Relaxed crystal structures

Ba4CoO4S (P3m1), relaxed in r2SCAN:
{"group": "P3m1", "cell": {"a": 3.97, "c": 15.544}, "sites": [["S", "1a", 0, 0, 0], ["Co", "1b", "1/3", "2/3", 0.048], ["O", "1b", "1/3", "2/3", 0.1648], ["Ba", "1c", "2/3", "1/3", 0.2378], ["O", "1a", 0, 0, 0.3586], ["Ba", "1b", "1/3", "2/3", 0.443], ["O", "1c", "2/3", "1/3", 0.5635], ["Ba", "1a", 0, 0, 0.648], ["O", "1b", "1/3", "2/3", 0.7683], ["Ba", "1c", "2/3", "1/3", 0.853]]}

Ba2MgMn3N4 (P-6m2), relaxed in r2SCAN:
{"group": "P-6m2", "cell": {"a": 3.515, "c": 14.076}, "sites": [["Mn", "1a", 0, 0, 0], ["N", "1c", "1/3", "2/3", 0], ["Ba", "2i", "2/3", "1/3", 0.1829], ["N", "2g", 0, 0, 0.321], ["Mn", "2h", "1/3", "2/3", 0.3615], ["N", "1d", "1/3", "2/3", 0.5], ["Mg", "1b", 0, 0, 0.5]]}

BaCa2MnPHF4 (R3m), relaxed in r2SCAN:
{"group": "R3m", "cell": {"a": 4.088, "c": 34.46}, "sites": [["Ba", "3a", 0, 0, 0], ["H", "3a", 0, 0, 0.3581], ["Mn", "3a", 0, 0, 0.4101], ["P", "3a", 0, 0, 0.7577], ["Ca", "3a", 0, 0, 0.1472], ["F", "3a", 0, 0, 0.5016], ["F", "3a", 0, 0, 0.213], ["Ca", "3a", 0, 0, 0.5682], ["F", "3a", 0, 0, 0.9207], ["F", "3a", 0, 0, 0.6346]]}

BaSr2MnPHF4 (R3m), relaxed in r2SCAN:
{"group": "R3m", "cell": {"a": 4.193, "c": 35.861}, "sites": [["Ba", "3a", 0, 0, 0], ["H", "3a", 0, 0, 0.3557], ["Mn", "3a", 0, 0, 0.4056], ["P", "3a", 0, 0, 0.7517], ["Sr", "3a", 0, 0, 0.1433], ["F", "3a", 0, 0, 0.4992], ["F", "3a", 0, 0, 0.212], ["Sr", "3a", 0, 0, 0.569], ["F", "3a", 0, 0, 0.9237], ["F", "3a", 0, 0, 0.6375]]}

BaCa2MnPHF4 (R3m), relaxed in r2SCAN:
{"group": "R3m", "cell": {"a": 4.043, "c": 35.038}, "sites": [["Ca", "3a", 0, 0, 0], ["H", "3a", 0, 0, 0.351], ["Mn", "3a", 0, 0, 0.4018], ["P", "3a", 0, 0, 0.7514], ["Ba", "3a", 0, 0, 0.1492], ["F", "3a", 0, 0, 0.5145], ["F", "3a", 0, 0, 0.2276], ["Ca", "3a", 0, 0, 0.5807], ["F", "3a", 0, 0, 0.9353], ["F", "3a", 0, 0, 0.6461]]}

BaY2MnHPO2F2 (R3m), relaxed in r2SCAN:
{"group": "R3m", "cell": {"a": 3.989, "c": 34.729}, "sites": [["Ba", "3a", 0, 0, 0], ["H", "3a", 0, 0, 0.3592], ["Mn", "3a", 0, 0, 0.4109], ["P", "3a", 0, 0, 0.7586], ["Y", "3a", 0, 0, 0.1514], ["O", "3a", 0, 0, 0.4992], ["O", "3a", 0, 0, 0.2146], ["Y", "3a", 0, 0, 0.5633], ["F", "3a", 0, 0, 0.9225], ["F", "3a", 0, 0, 0.6318]]}

BaY2MnHPO2F2 (P63mc), relaxed in r2SCAN:
{"group": "P6_3mc", "cell": {"a": 3.966, "c": 23.802}, "sites": [["Ba", "2a", 0, 0, 0], ["H", "2b", "1/3", "2/3", 0.0445], ["Mn", "2b", "1/3", "2/3", 0.1207], ["P", "2a", 0, 0, 0.148], ["Y", "2b", "1/3", "2/3", 0.7331], ["O", "2b", "1/3", "2/3", 0.2555], ["O", "2b", "1/3", "2/3", 0.8264], ["Y", "2b", "1/3", "2/3", 0.3481], ["F", "2a", 0, 0, 0.3878], ["F", "2b", "1/3", "2/3", 0.4508]]}

BaSm2MnHPO2F2 (R3m), relaxed in r2SCAN:
{"group": "R3m", "cell": {"a": 4.045, "c": 35.157}, "sites": [["Ba", "3a", 0, 0, 0], ["H", "3a", 0, 0, 0.3581], ["Mn", "3a", 0, 0, 0.4091], ["P", "3a", 0, 0, 0.7558], ["Sm", "3a", 0, 0, 0.1494], ["O", "3a", 0, 0, 0.498], ["O", "3a", 0, 0, 0.214], ["Sm", "3a", 0, 0, 0.5635], ["F", "3a", 0, 0, 0.9234], ["F", "3a", 0, 0, 0.6333]]}

BaCa2MnPHF4 (R3m), relaxed in HSE06:
{"group": "R3m", "cell": {"a": 4.124, "c": 34.532}, "sites": [["Ba", "3a", 0, 0, 0], ["H", "3a", 0, 0, 0.3573], ["Mn", "3a", 0, 0, 0.4102], ["P", "3a", 0, 0, 0.7591], ["Ca", "3a", 0, 0, 0.1478], ["F", "3a", 0, 0, 0.5023], ["F", "3a", 0, 0, 0.2136], ["Ca", "3a", 0, 0, 0.5687], ["F", "3a", 0, 0, 0.9214], ["F", "3a", 0, 0, 0.6352]]}

BaCa2MnPHF4 (R3m), relaxed in r2SCAN:
{"group": "R3m", "cell": {"a": 4.118, "c": 35.344}, "sites": [["Ba", "3a", 0, 0, 0], ["F", "3a", 0, 0, 0.3589], ["Mn", "3a", 0, 0, 0.4198], ["P", "3a", 0, 0, 0.7672], ["Ca", "3a", 0, 0, 0.1534], ["H", "3a", 0, 0, 0.5065], ["F", "3a", 0, 0, 0.2179], ["Ca", "3a", 0, 0, 0.5714], ["F", "3a", 0, 0, 0.924], ["F", "3a", 0, 0, 0.6363]]}

BaSrLaMnSiHF4 (R3m), relaxed in r2SCAN:
{"group": "R3m", "cell": {"a": 4.247, "c": 35.631}, "sites": [["Ba", "3a", 0, 0, 0], ["H", "3a", 0, 0, 0.355], ["Mn", "3a", 0, 0, 0.4047], ["Si", "3a", 0, 0, 0.7534], ["La", "3a", 0, 0, 0.139], ["F", "3a", 0, 0, 0.4997], ["F", "3a", 0, 0, 0.2092], ["Sr", "3a", 0, 0, 0.5688], ["F", "3a", 0, 0, 0.9214], ["F", "3a", 0, 0, 0.6367]]}

BaCa2MnPHF4 (P4/nmm), relaxed in r2SCAN:
{"group": "P4/nmm", "origin": 2, "cell": {"a": 3.971, "c": 20.601}, "sites": [["Mn", "2a", 0.75, 0.25, 0], ["P", "2c", 0.25, 0.25, 0.0681], ["Ba", "2c", 0.25, 0.25, 0.8406], ["F", "4f", 0.75, 0.25, 0.2405], ["Ca", "2c", 0.25, 0.25, 0.3055], ["F", "4f", 0.75, 0.25, 0.3701], ["Ca", "2c", 0.25, 0.25, 0.5661], ["H", "2b", 0.75, 0.25, 0.5]]}

BaCa2MnPHF4 (R-3m), relaxed in r2SCAN:
{"group": "R-3m", "cell": {"a": 4.062, "c": 70.962}, "sites": [["Mn", "6c", 0, 0, 0.3454], ["P", "6c", 0, 0, 0.6894], ["Ca", "6c", 0, 0, 0.0487], ["F", "6c", 0, 0, 0.3928], ["F", "6c", 0, 0, 0.0812], ["Ca", "6c", 0, 0, 0.4248], ["F", "6c", 0, 0, 0.7681], ["F", "6c", 0, 0, 0.4577], ["Ba", "6c", 0, 0, 0.8061], ["H", "6c", 0, 0, 0.155]]}
